Relaxed structures from a DFT study of interstitial Au at the coherent twin boundary on (111) in Si (Fd-3m)

They can include metastable forms, forms that only their symmetry keeps from distorting, and reference structures, such as a clean host or a free molecule. Many lattices were held, and may come from another functional. Learned potentials proposed many of the starting structures, and made any amorphous part.

A periodic cell with the fault and a point defect at one site (1 Au and 288 Si atoms, charge +1), relaxed in r2SCAN:
289
Lattice="11.54 -6.6626 0 0 13.3252 0 0 0 37.7229" pbc="T T T"
Si 9.531 -3.282 2.27
Si 4.006 -0.093 2.303
Si 7.706 0.007 2.333
Si 11.53 0.007 2.333
Si 9.617 3.319 2.333
Si 5.857 3.381 2.27
Si 1.926 3.518 2.303
Si 11.381 6.567 2.302
Si 3.859 6.671 2.333
Si 7.682 6.669 2.333
Si 1.923 9.895 2.27
Si 5.77 9.983 2.332
Au 1.923 1.113 2.727
Si 9.617 -1.098 3.13
Si 7.707 2.216 3.13
Si 11.529 2.214 3.129
Si 5.772 5.566 3.13
Si 3.858 8.878 3.129
Si 7.681 8.878 3.13
Si 11.38 -4.349 3.16
Si 5.857 -1.158 3.193
Si 4.007 2.314 3.159
Si 9.531 5.504 3.193
Si 1.925 5.653 3.193
Si 1.922 12.03 3.159
Si 7.69 -4.438 5.488
Si 11.51 -4.424 5.51
Si 5.777 -1.114 5.534
Si 9.613 -1.109 5.488
Si 3.877 2.238 5.51
Si 7.697 2.224 5.488
Si 9.61 5.548 5.534
Si 1.924 5.56 5.534
Si 5.775 5.554 5.488
Si 0.002 8.879 5.488
Si 3.846 8.879 5.488
Si 1.923 12.18 5.51
Si 1.924 1.111 6.238
Si 7.703 -2.225 6.293
Si 11.531 -2.209 6.296
Si 5.786 1.113 6.296
Si 9.618 1.111 6.274
Si 7.685 4.437 6.294
Si 11.535 4.427 6.296
Si 3.857 4.454 6.296
Si 1.924 7.784 6.293
Si 5.771 7.774 6.274
Si 9.602 7.776 6.296
Si 3.853 11.09 6.295
Si 7.699 -2.224 8.643
Si 11.538 -2.216 8.644
Si 1.924 1.11 8.606
Si 5.776 1.11 8.644
Si 9.617 1.11 8.63
Si 3.85 4.447 8.644
Si 7.689 4.439 8.643
Si 11.538 4.437 8.644
Si 1.924 7.779 8.643
Si 5.771 7.773 8.63
Si 9.612 7.773 8.644
Si 3.85 11.1 8.644
Si 5.775 -3.334 9.425
Si 9.619 -3.332 9.43
Si 0.003 0.001 9.412
Si 3.845 0.001 9.412
Si 7.699 -0.002 9.425
Si 1.924 3.329 9.412
Si 5.769 3.33 9.431
Si 9.613 3.328 9.425
Si 0 6.668 9.425
Si 3.848 6.668 9.425
Si 7.689 6.661 9.425
Si 1.924 9.996 9.43
Si 5.772 -3.333 11.797
Si 9.619 -3.332 11.801
Si 0.003 0.001 11.788
Si 3.846 0.001 11.788
Si 7.696 -0.001 11.797
Si 1.925 3.329 11.788
Si 5.77 3.331 11.801
Si 9.616 3.33 11.797
Si 0.001 6.664 11.797
Si 3.848 6.665 11.797
Si 7.693 6.662 11.797
Si 1.924 9.995 11.8
Si 9.619 -5.554 12.579
Si 3.849 -2.219 12.578
Si 7.695 -2.221 12.582
Si 1.924 1.11 12.578
Si 5.77 1.108 12.579
Si 9.617 1.11 12.584
Si 0.003 4.442 12.579
Si 3.845 4.442 12.578
Si 7.694 4.441 12.583
Si 1.924 7.773 12.582
Si 5.771 7.773 12.584
Si 0 11.106 12.578
Si 9.619 -5.553 14.931
Si 3.849 -2.219 14.931
Si 7.695 -2.221 14.934
Si 1.925 1.111 14.93
Si 5.771 1.109 14.931
Si 9.618 1.111 14.934
Si 0.003 4.442 14.931
Si 3.847 4.442 14.931
Si 7.695 4.442 14.934
Si 1.925 7.773 14.934
Si 5.772 7.773 14.934
Si 0.001 11.106 14.931
Si 7.696 -4.442 15.713
Si 1.925 -1.11 15.712
Si 5.772 -1.11 15.714
Si 9.619 -1.111 15.713
Si 0.002 2.221 15.712
Si 3.848 2.221 15.712
Si 7.694 2.22 15.713
Si 1.925 5.553 15.714
Si 5.77 5.552 15.713
Si 9.618 5.552 15.715
Si 0.001 8.885 15.713
Si 3.848 8.885 15.713
Si 7.696 -4.442 18.067
Si 1.925 -1.11 18.066
Si 5.772 -1.11 18.068
Si 9.619 -1.11 18.067
Si 0.002 2.221 18.066
Si 3.848 2.221 18.066
Si 7.695 2.221 18.067
Si 1.925 5.553 18.068
Si 5.771 5.552 18.067
Si 9.619 5.553 18.068
Si 0.002 8.884 18.067
Si 3.849 8.884 18.067
Si 5.772 -3.331 18.848
Si 9.619 -3.331 18.848
Si 0.002 0 18.848
Si 3.848 0 18.848
Si 7.695 0 18.848
Si 1.925 3.331 18.848
Si 5.771 3.331 18.848
Si 9.618 3.331 18.848
Si 0.002 6.663 18.849
Si 3.848 6.663 18.848
Si 7.695 6.663 18.848
Si 1.925 9.995 18.848
Si 5.772 -3.331 21.202
Si 9.618 -3.331 21.202
Si 0.002 0.001 21.202
Si 3.848 0 21.202
Si 7.695 0 21.202
Si 1.925 3.331 21.202
Si 5.772 3.332 21.202
Si 9.618 3.331 21.202
Si 0.001 6.663 21.202
Si 3.849 6.663 21.202
Si 7.695 6.663 21.202
Si 1.925 9.994 21.202
Si 9.618 -5.552 21.983
Si 3.848 -2.221 21.983
Si 7.695 -2.221 21.983
Si 1.925 1.111 21.984
Si 5.771 1.111 21.983
Si 9.618 1.111 21.985
Si 0.002 4.442 21.983
Si 3.848 4.442 21.983
Si 7.695 4.442 21.983
Si 1.925 7.773 21.983
Si 5.771 7.773 21.985
Si 0.001 11.105 21.983
Si 9.618 -5.552 24.337
Si 3.848 -2.22 24.337
Si 7.695 -2.22 24.337
Si 1.925 1.111 24.338
Si 5.771 1.111 24.337
Si 9.618 1.111 24.339
Si 0.002 4.442 24.337
Si 3.848 4.442 24.337
Si 7.695 4.442 24.337
Si 1.925 7.773 24.337
Si 5.772 7.774 24.339
Si 0.002 11.105 24.337
Si 7.695 -4.441 25.118
Si 1.925 -1.11 25.118
Si 5.771 -1.11 25.118
Si 9.618 -1.111 25.118
Si 0.001 2.221 25.118
Si 3.848 2.221 25.118
Si 7.694 2.222 25.118
Si 1.925 5.552 25.118
Si 5.772 5.552 25.118
Si 9.619 5.553 25.118
Si 0.002 8.884 25.118
Si 3.848 8.884 25.118
Si 7.696 -4.44 27.47
Si 1.925 -1.11 27.47
Si 5.771 -1.109 27.469
Si 9.618 -1.111 27.47
Si 0.002 2.222 27.47
Si 3.848 2.222 27.47
Si 7.694 2.222 27.47
Si 1.925 5.552 27.47
Si 5.772 5.552 27.47
Si 9.619 5.553 27.469
Si 0.003 8.885 27.47
Si 3.847 8.885 27.47
Si 5.771 -3.331 28.252
Si 9.619 -3.331 28.258
Si 0.002 0.001 28.255
Si 3.847 0.001 28.255
Si 7.695 0.001 28.252
Si 1.925 3.331 28.255
Si 5.77 3.331 28.258
Si 9.618 3.332 28.252
Si 0.001 6.663 28.252
Si 3.848 6.663 28.253
Si 7.695 6.663 28.252
Si 1.925 9.996 28.258
Si 5.771 -3.331 30.624
Si 9.62 -3.331 30.632
Si 0.003 0.002 30.627
Si 3.847 0.002 30.627
Si 7.694 0.001 30.624
Si 1.925 3.33 30.628
Si 5.77 3.331 30.632
Si 9.619 3.332 30.624
Si 0.001 6.662 30.624
Si 3.849 6.663 30.624
Si 7.695 6.664 30.624
Si 1.925 9.996 30.632
Si 7.693 -4.441 31.411
Si 1.925 -1.106 31.419
Si 5.771 -1.109 31.406
Si 9.617 -1.108 31.411
Si 0.005 2.22 31.419
Si 3.846 2.22 31.419
Si 7.697 2.222 31.41
Si 1.925 5.552 31.406
Si 5.773 5.555 31.41
Si 9.619 5.554 31.406
Si 0.001 8.882 31.41
Si 3.849 8.882 31.41
Si 7.69 -4.44 33.762
Si 1.925 -1.107 33.774
Si 5.77 -1.109 33.755
Si 9.614 -1.106 33.761
Si 0.004 2.22 33.774
Si 3.846 2.22 33.774
Si 7.7 2.223 33.761
Si 1.925 5.551 33.755
Si 5.775 5.557 33.761
Si 9.62 5.554 33.755
Si 0 8.879 33.761
Si 3.849 8.879 33.761
Si 9.613 -5.551 34.538
Si 7.69 -2.217 34.539
Si 11.539 -2.216 34.538
Si 5.777 1.111 34.538
Si 3.851 4.447 34.538
Si 7.7 4.445 34.538
Si 1.925 7.768 34.539
Si -0.001 11.1 34.537
Si 3.851 11.1 34.538
Si 1.925 1.111 34.577
Si 9.618 1.111 34.554
Si 5.771 7.774 34.554
Si 7.685 -2.215 36.891
Si 11.536 -2.206 36.889
Si 1.924 1.111 36.948
Si 5.787 1.109 36.888
Si 9.618 1.111 36.911
Si 7.703 4.448 36.89
Si 11.531 4.43 36.888
Si 3.854 4.457 36.888
Si 1.924 7.763 36.89
Si 5.771 7.774 36.911
Si 9.602 7.771 36.888
Si 3.857 11.093 36.888
Si 5.776 -3.331 37.697
Si 9.611 -3.327 37.651
Si 3.879 -0.017 37.675
Si 7.698 -0.002 37.697
Si 5.778 3.336 37.651
Si 9.613 3.331 37.697
Si 1.925 3.367 37.675
Si 11.51 6.645 37.674
Si 0.003 6.668 37.697
Si 3.847 6.668 37.697
Si 7.691 6.66 37.697
Si 1.924 9.986 37.651

A periodic cell with the fault and a point defect at one site (1 Au and 288 Si atoms, charge +1), relaxed in r2SCAN:
289
Lattice="11.54 -6.6626 0 0 13.3252 0 0 0 37.7229" pbc="T T T"
Si 5.774 -3.334 0.001
Si 9.618 -3.332 -0.002
Si 3.849 -0.002 0.001
Si 7.697 -0.002 0.001
Si 1.924 3.332 0.001
Si 5.771 3.33 -0.001
Si 9.615 3.328 0.001
Si 0.001 6.665 0.001
Si 3.848 6.665 0.001
Si 7.691 6.66 0.001
Si 1.924 9.994 -0.002
Si -0.001 13.323 0.001
Si 5.773 -3.333 2.355
Si 9.618 -3.332 2.353
Si 0 -0.001 2.355
Si 3.848 -0.001 2.354
Si 7.696 -0.002 2.354
Si 1.924 3.331 2.354
Si 5.771 3.33 2.353
Si 9.616 3.33 2.354
Si 0.001 6.664 2.355
Si 3.848 6.663 2.354
Si 7.693 6.661 2.354
Si 1.924 9.993 2.353
Si 7.695 -4.443 3.136
Si 1.925 -1.111 3.135
Si 5.772 -1.112 3.135
Si 9.619 -1.111 3.136
Si 0.001 2.22 3.135
Si 3.848 2.22 3.135
Si 7.694 2.22 3.136
Si 1.925 5.553 3.135
Si 5.77 5.551 3.136
Si 9.617 5.551 3.135
Si 0.001 8.884 3.136
Si 3.848 8.884 3.136
Si 7.695 -4.442 5.489
Si 1.924 -1.111 5.489
Si 5.771 -1.111 5.489
Si 9.618 -1.111 5.489
Si 0.001 2.22 5.489
Si 3.848 2.22 5.489
Si 7.694 2.22 5.489
Si 1.924 5.552 5.489
Si 5.77 5.551 5.489
Si 9.617 5.551 5.489
Si 0.001 8.884 5.489
Si 3.848 8.883 5.489
Si 9.618 -5.553 6.27
Si 3.848 -2.221 6.27
Si 7.695 -2.221 6.27
Si 1.924 1.11 6.27
Si 5.771 1.11 6.27
Si 9.618 1.11 6.27
Si 0.001 4.441 6.27
Si 3.847 4.441 6.27
Si 7.694 4.441 6.27
Si 1.924 7.773 6.27
Si 5.771 7.773 6.27
Si 0.001 11.104 6.27
Si 9.617 -5.552 8.622
Si 3.847 -2.221 8.622
Si 7.694 -2.221 8.622
Si 1.924 1.11 8.621
Si 5.77 1.11 8.622
Si 9.617 1.11 8.622
Si 0 4.442 8.622
Si 3.847 4.441 8.622
Si 7.694 4.442 8.622
Si 1.924 7.773 8.622
Si 5.77 7.773 8.622
Si 0 11.104 8.622
Si 5.77 -3.331 9.407
Si 9.617 -3.331 9.407
Si 0.001 0 9.407
Si 3.847 0 9.407
Si 7.694 0 9.407
Si 1.924 3.331 9.407
Si 5.77 3.331 9.407
Si 9.617 3.331 9.407
Si 0 6.663 9.407
Si 3.847 6.663 9.407
Si 7.694 6.663 9.407
Si 1.924 9.994 9.407
Si 5.77 -3.331 11.779
Si 9.617 -3.331 11.779
Si 0 0 11.779
Si 3.847 0 11.779
Si 7.694 0 11.779
Si 1.924 3.331 11.779
Si 5.77 3.332 11.779
Si 9.617 3.332 11.779
Si 0 6.663 11.779
Si 3.847 6.663 11.779
Si 7.694 6.663 11.779
Si 1.924 9.994 11.779
Si 9.617 -5.552 12.564
Si 3.847 -2.221 12.564
Si 7.693 -2.221 12.564
Si 1.923 1.111 12.564
Si 5.77 1.11 12.564
Si 9.617 1.111 12.564
Si 0 4.442 12.564
Si 3.846 4.442 12.564
Si 7.693 4.442 12.564
Si 1.923 7.773 12.564
Si 5.77 7.773 12.564
Si 0 11.105 12.564
Si 9.617 -5.552 14.915
Si 3.847 -2.22 14.916
Si 7.694 -2.22 14.916
Si 1.923 1.111 14.916
Si 5.77 1.111 14.915
Si 9.617 1.111 14.916
Si 0 4.442 14.915
Si 3.847 4.442 14.916
Si 7.693 4.442 14.916
Si 1.924 7.774 14.916
Si 5.77 7.774 14.916
Si 0 11.105 14.915
Si 7.694 -4.441 15.696
Si 1.923 -1.11 15.697
Si 5.77 -1.11 15.697
Si 9.617 -1.11 15.696
Si 0 2.221 15.697
Si 3.847 2.221 15.697
Si 7.693 2.221 15.696
Si 1.923 5.553 15.697
Si 5.769 5.552 15.696
Si 9.616 5.552 15.697
Si 0 8.885 15.696
Si 3.847 8.884 15.696
Si 7.694 -4.442 18.05
Si 9.618 -1.11 18.05
Si 7.693 2.221 18.05
Si 5.769 5.552 18.05
Si 0 8.885 18.05
Si 3.847 8.885 18.05
Si 1.923 -1.11 18.051
Si 5.771 -1.11 18.05
Si 0 2.221 18.051
Si 3.847 2.221 18.051
Si 1.924 5.554 18.05
Si 9.616 5.552 18.05
Si 5.771 -3.332 18.832
Si 9.617 -3.331 18.833
Si -0.001 0 18.832
Si 3.847 0 18.832
Si 7.695 0 18.832
Si 1.923 3.333 18.831
Si 5.77 3.332 18.833
Si 9.615 3.331 18.831
Si 0 6.665 18.832
Si 3.847 6.665 18.832
Si 7.692 6.662 18.832
Si 1.923 9.994 18.833
Si 5.773 -3.333 21.185
Si 9.617 -3.331 21.187
Si 3.848 -0.001 21.185
Si 7.696 -0.001 21.185
Si 1.923 3.333 21.185
Si 5.77 3.331 21.188
Si 9.614 3.33 21.185
Si 0 6.666 21.185
Si 3.847 6.666 21.185
Si 7.69 6.662 21.185
Si 11.538 6.662 21.185
Si 1.924 9.995 21.187
Si 3.85 -2.223 21.965
Si 7.694 -2.221 21.97
Si 1.923 1.11 21.962
Si 5.773 1.108 21.965
Si 9.616 1.111 21.973
Si 0 4.446 21.965
Si 3.846 4.446 21.965
Si 7.692 4.441 21.97
Si 11.536 4.44 21.965
Si 1.923 7.774 21.97
Si 5.77 7.773 21.973
Si 9.613 7.771 21.965
Si 7.698 -2.223 24.326
Si 11.538 -2.213 24.318
Si 1.923 1.11 24.314
Si 5.778 1.108 24.318
Si 9.617 1.11 24.328
Si 3.849 4.45 24.318
Si 7.689 4.439 24.326
Si 11.534 4.436 24.318
Si 1.923 7.778 24.326
Si 5.77 7.773 24.328
Si 9.608 7.771 24.318
Si 3.853 11.098 24.318
Si 11.534 -4.439 25.076
Si 5.773 -1.112 25.104
Si 9.616 -1.109 25.113
Si 3.852 2.224 25.076
Si 7.694 2.22 25.113
Si 11.539 2.22 25.113
Si 1.923 5.555 25.104
Si 5.77 5.553 25.113
Si 9.614 5.55 25.104
Si 3.848 8.883 25.113
Si 7.692 8.883 25.113
Si 1.923 12.208 25.076
Si 11.512 -4.425 27.422
Si 3.874 2.237 27.422
Si 1.924 12.182 27.422
Si 5.824 -1.141 27.457
Si 9.623 -1.112 27.467
Si 7.689 2.216 27.467
Si 11.538 2.226 27.467
Si 9.563 5.521 27.457
Si 1.924 5.614 27.457
Si 5.764 5.551 27.467
Si 3.849 8.89 27.467
Si 7.697 8.879 27.467
Si 3.891 -0.026 28.208
Si 1.923 3.383 28.208
Si 11.496 6.637 28.208
Si 9.611 -3.329 28.266
Si 7.71 0.002 28.268
Si 11.531 0.012 28.268
Si 5.775 3.334 28.266
Si 9.61 3.316 28.268
Si 3.856 6.675 28.268
Si 7.677 6.664 28.268
Si 1.923 9.987 28.266
Si 5.776 9.979 28.268
Au 1.923 1.109 29.448
Si 9.611 -3.329 30.643
Si 7.71 0.001 30.641
Si 11.531 0.012 30.641
Si 5.775 3.334 30.643
Si 9.61 3.316 30.641
Si 3.857 6.675 30.641
Si 7.678 6.664 30.641
Si 1.923 9.987 30.643
Si 5.776 9.979 30.641
Si 3.89 -0.026 30.7
Si 1.923 3.381 30.699
Si 11.498 6.637 30.7
Si 9.624 -1.112 31.442
Si 7.69 2.216 31.442
Si 11.538 2.226 31.442
Si 5.764 5.55 31.442
Si 3.849 8.889 31.442
Si 7.698 8.878 31.442
Si 11.513 -4.426 31.486
Si 5.824 -1.141 31.451
Si 3.874 2.236 31.486
Si 9.565 5.521 31.451
Si 1.925 5.612 31.451
Si 1.924 12.182 31.487
Si 11.535 -4.439 33.832
Si 5.773 -1.113 33.805
Si 9.617 -1.11 33.795
Si 3.853 2.223 33.832
Si 7.695 2.219 33.796
Si 9.615 5.55 33.805
Si 1.924 5.554 33.805
Si 5.77 5.553 33.796
Si -0.001 8.882 33.795
Si 3.848 8.882 33.795
Si 7.693 8.882 33.795
Si 1.924 12.207 33.833
Si 7.699 -2.224 34.583
Si 11.539 -2.213 34.591
Si 1.924 1.11 34.594
Si 5.779 1.108 34.591
Si 9.617 1.11 34.581
Si 3.85 4.449 34.591
Si 7.689 4.438 34.583
Si 11.535 4.435 34.591
Si 1.924 7.777 34.583
Si 5.771 7.772 34.581
Si 9.609 7.77 34.591
Si 3.853 11.098 34.591
Si 3.851 -2.224 36.944
Si 7.695 -2.222 36.939
Si 1.924 1.109 36.947
Si 5.774 1.107 36.944
Si 9.618 1.109 36.936
Si 0.001 4.445 36.944
Si 3.847 4.445 36.944
Si 7.693 4.44 36.938
Si 11.537 4.439 36.944
Si 1.924 7.773 36.939
Si 5.771 7.772 36.936
Si 9.614 7.77 36.944

A periodic cell with the fault and a point defect at one site (1 Au and 288 Si atoms, charge +1), relaxed in r2SCAN:
289
Lattice="11.54 -6.6626 0 0 13.3252 0 0 0 37.7229" pbc="T T T"
Si 5.769 -3.331 2.322
Si 9.608 -3.328 2.312
Si 3.849 -0.002 2.32
Si 7.696 0 2.322
Si 1.924 3.333 2.322
Si 5.779 3.334 2.311
Si 9.618 3.332 2.322
Si -0.001 6.656 2.317
Si 3.848 6.656 2.317
Si 7.691 6.663 2.322
Si 11.538 6.661 2.32
Si 1.924 9.981 2.309
Si 7.691 -4.442 3.104
Si 11.53 -4.437 3.086
Si 5.773 -1.109 3.106
Si 9.617 -1.113 3.107
Si 3.857 2.226 3.086
Si 7.697 2.221 3.104
Si 1.924 5.553 3.107
Si 5.771 5.55 3.107
Si 9.614 5.554 3.106
Si 0 8.875 3.094
Si 3.847 8.875 3.094
Si 1.924 12.201 3.083
Si 11.52 -4.431 5.436
Si 3.868 2.232 5.436
Si -0.001 8.866 5.445
Si 3.848 8.866 5.445
Si 1.924 12.17 5.431
Si 5.776 -1.11 5.461
Si 9.617 -1.115 5.463
Si 7.702 2.222 5.459
Si 5.77 5.548 5.463
Si 1.924 5.556 5.463
Si 9.611 5.553 5.461
Si 7.685 8.884 5.458
Si 1.924 1.092 6.097
Si 9.609 -5.548 6.244
Si 5.779 1.114 6.244
Si 9.619 1.105 6.248
Si 0.004 4.444 6.249
Si 3.843 4.444 6.249
Si 11.529 4.419 6.218
Si 5.768 7.767 6.248
Si 3.858 11.082 6.219
Si 7.694 -2.222 6.25
Si 7.693 4.44 6.25
Si 1.924 7.776 6.251
Si 1.921 1.194 8.402
Si 9.546 -5.487 8.601
Si 7.682 -2.207 8.605
Si 9.625 1.108 8.603
Si 5.839 1.175 8.601
Si 11.516 4.403 8.564
Si 0.002 4.467 8.604
Si 3.843 4.466 8.604
Si 7.704 4.456 8.605
Si 1.923 7.795 8.608
Si 5.76 7.77 8.603
Si 3.87 11.066 8.565
Si 3.966 -0.031 9.264
Si 11.42 6.633 9.26
Si 9.614 -3.284 9.408
Si 7.712 0.007 9.407
Si 9.607 3.319 9.405
Si 1.923 3.351 9.386
Si 5.772 3.379 9.408
Si 0.008 6.682 9.405
Si 3.838 6.681 9.405
Si 7.673 6.669 9.407
Si 1.923 10.021 9.402
Si 5.779 9.981 9.405
Au 1.922 0.141 10.594
Si 9.614 -3.285 11.779
Si 7.713 0.007 11.78
Si 9.606 3.318 11.782
Si 1.923 3.35 11.801
Si 5.771 3.378 11.779
Si 0.008 6.681 11.781
Si 3.837 6.681 11.781
Si 7.673 6.669 11.78
Si 1.923 10.02 11.785
Si 5.779 9.98 11.782
Si 3.966 -0.032 11.925
Si 11.42 6.631 11.925
Si 9.546 -5.488 12.585
Si 7.681 -2.208 12.582
Si 9.625 1.107 12.584
Si 5.839 1.175 12.585
Si 11.515 4.402 12.622
Si 0.002 4.466 12.582
Si 3.843 4.466 12.582
Si 7.703 4.455 12.582
Si 1.923 7.794 12.579
Si 5.76 7.77 12.584
Si 3.87 11.065 12.622
Si 1.924 1.194 12.786
Si 7.693 -2.224 14.936
Si 5.778 1.113 14.943
Si 9.618 1.103 14.939
Si 0.003 4.443 14.938
Si 3.842 4.443 14.938
Si 7.691 4.439 14.936
Si 1.923 7.774 14.936
Si 5.767 7.766 14.939
Si 9.607 7.775 14.943
Si 11.528 4.418 14.968
Si 3.857 11.08 14.968
Si 1.922 1.091 15.09
Si 5.775 -1.112 15.726
Si 9.616 -1.116 15.724
Si 7.701 2.22 15.728
Si 11.538 2.201 15.742
Si 5.769 5.546 15.724
Si 1.922 5.554 15.724
Si 9.609 5.551 15.726
Si 3.847 8.864 15.742
Si 7.684 8.883 15.728
Si 11.518 -4.433 15.751
Si 3.867 2.23 15.751
Si 1.922 12.168 15.755
Si 11.529 -4.438 18.1
Si 5.772 -1.11 18.081
Si 9.615 -1.114 18.08
Si 3.856 2.224 18.1
Si 7.695 2.219 18.083
Si 11.539 2.211 18.092
Si 5.769 5.549 18.08
Si 1.922 5.551 18.08
Si 9.613 5.552 18.081
Si 3.846 8.873 18.092
Si 7.689 8.882 18.083
Si 1.922 12.2 18.103
Si 9.607 -3.33 18.875
Si 3.848 -0.003 18.867
Si 7.694 -0.002 18.864
Si 11.538 -0.008 18.87
Si 1.922 3.332 18.865
Si 5.778 3.333 18.875
Si 9.617 3.33 18.864
Si 3.847 6.654 18.87
Si 7.69 6.661 18.864
Si 11.536 6.659 18.867
Si 1.922 9.98 18.878
Si 5.767 9.993 18.865
Si 9.612 -3.332 21.226
Si 3.847 -0.003 21.22
Si 7.693 -0.002 21.218
Si 11.539 -0.006 21.222
Si 1.922 3.33 21.219
Si 5.773 3.331 21.226
Si 9.616 3.33 21.218
Si 3.846 6.657 21.222
Si 7.692 6.66 21.218
Si 11.538 6.66 21.22
Si 1.922 9.987 21.228
Si 5.769 9.993 21.219
Si 7.69 -2.221 22.004
Si 11.538 -2.225 22.003
Si 1.922 1.108 21.999
Si 5.77 1.108 22.001
Si 9.616 1.108 22
Si 3.846 4.438 22.003
Si 7.695 4.441 22.004
Si 11.539 4.439 22.002
Si 1.922 7.766 22.004
Si 5.769 7.771 22
Si 9.614 7.77 22.001
Si 3.846 11.101 22.002
Si 7.691 -2.222 24.356
Si 1.923 1.108 24.352
Si 5.77 1.108 24.354
Si 9.616 1.109 24.353
Si -0.001 4.439 24.355
Si 3.846 4.439 24.355
Si 7.694 4.441 24.356
Si 1.923 7.769 24.356
Si 5.769 7.771 24.353
Si 9.615 7.771 24.354
Si -0.001 11.102 24.354
Si 3.846 11.102 24.354
Si 5.769 -1.112 25.136
Si 9.616 -1.112 25.134
Si -0.001 2.218 25.134
Si 3.846 2.218 25.134
Si 7.693 2.219 25.134
Si 1.923 5.548 25.136
Si 5.769 5.55 25.134
Si 9.617 5.551 25.136
Si -0.001 8.881 25.134
Si 3.846 8.881 25.134
Si 7.692 8.882 25.134
Si 1.923 12.213 25.133
Si 5.769 -1.112 27.486
Si 9.616 -1.112 27.485
Si 0 2.219 27.485
Si 3.846 2.219 27.485
Si 7.693 2.219 27.485
Si 1.923 5.55 27.486
Si 5.77 5.551 27.484
Si 9.617 5.551 27.486
Si 0 8.882 27.485
Si 3.846 8.882 27.485
Si 7.693 8.882 27.485
Si 1.923 12.213 27.484
Si 9.616 -3.333 28.269
Si 3.846 -0.002 28.269
Si 7.693 -0.001 28.269
Si 1.923 3.329 28.269
Si 5.769 3.33 28.269
Si 9.616 3.33 28.269
Si -0.001 6.661 28.269
Si 3.846 6.661 28.269
Si 7.693 6.661 28.269
Si 1.923 9.992 28.269
Si 5.77 9.992 28.269
Si 0 13.324 28.269
Si 9.616 -3.332 30.64
Si 0 -0.001 30.64
Si 3.846 -0.001 30.64
Si 7.693 -0.001 30.64
Si 1.923 3.329 30.64
Si 5.77 3.33 30.641
Si 9.616 3.33 30.64
Si 0 6.661 30.641
Si 3.846 6.661 30.64
Si 7.693 6.662 30.64
Si 1.923 9.993 30.64
Si 5.77 9.993 30.641
Si 7.693 -4.443 31.424
Si 1.923 -1.111 31.425
Si 5.77 -1.111 31.423
Si 9.616 -1.111 31.425
Si 0 2.22 31.425
Si 3.847 2.219 31.425
Si 7.693 2.22 31.424
Si 1.923 5.55 31.423
Si 5.77 5.551 31.425
Si 9.617 5.551 31.423
Si 0 8.882 31.424
Si 3.847 8.882 31.424
Si 5.769 -1.111 33.773
Si 9.616 -1.112 33.775
Si 0 2.219 33.775
Si 3.847 2.219 33.775
Si 7.693 2.22 33.775
Si 1.923 5.549 33.773
Si 5.77 5.551 33.775
Si 9.617 5.551 33.773
Si 0 8.882 33.775
Si 3.846 8.882 33.775
Si 7.693 8.882 33.775
Si 1.923 12.213 33.776
Si 3.847 -2.222 34.555
Si 7.692 -2.221 34.553
Si 1.923 1.109 34.557
Si 5.771 1.109 34.555
Si 9.617 1.11 34.556
Si 0 4.44 34.554
Si 3.847 4.44 34.554
Si 7.695 4.442 34.553
Si 1.923 7.77 34.553
Si 5.77 7.772 34.556
Si 9.616 7.771 34.556
Si 0 11.103 34.555
Si 7.691 -2.22 36.905
Si 1.923 1.109 36.911
Si 5.771 1.109 36.908
Si 9.617 1.109 36.909
Si -0.001 4.439 36.906
Si 3.847 4.439 36.906
Si 7.696 4.442 36.905
Si 1.923 7.767 36.905
Si 5.77 7.772 36.91
Si 9.615 7.771 36.908
Si 0 11.102 36.907
Si 3.847 11.102 36.907
Si 5.77 -3.332 37.691
Si 9.613 -3.331 37.684
Si 3.848 -0.002 37.689
Si 7.694 -0.001 37.691
Si 1.923 3.331 37.69
Si 5.774 3.332 37.683
Si 9.617 3.331 37.691
Si 0 6.658 37.687
Si 3.847 6.658 37.687
Si 7.693 6.662 37.691
Si 1.924 9.988 37.682
Si -0.001 13.323 37.689
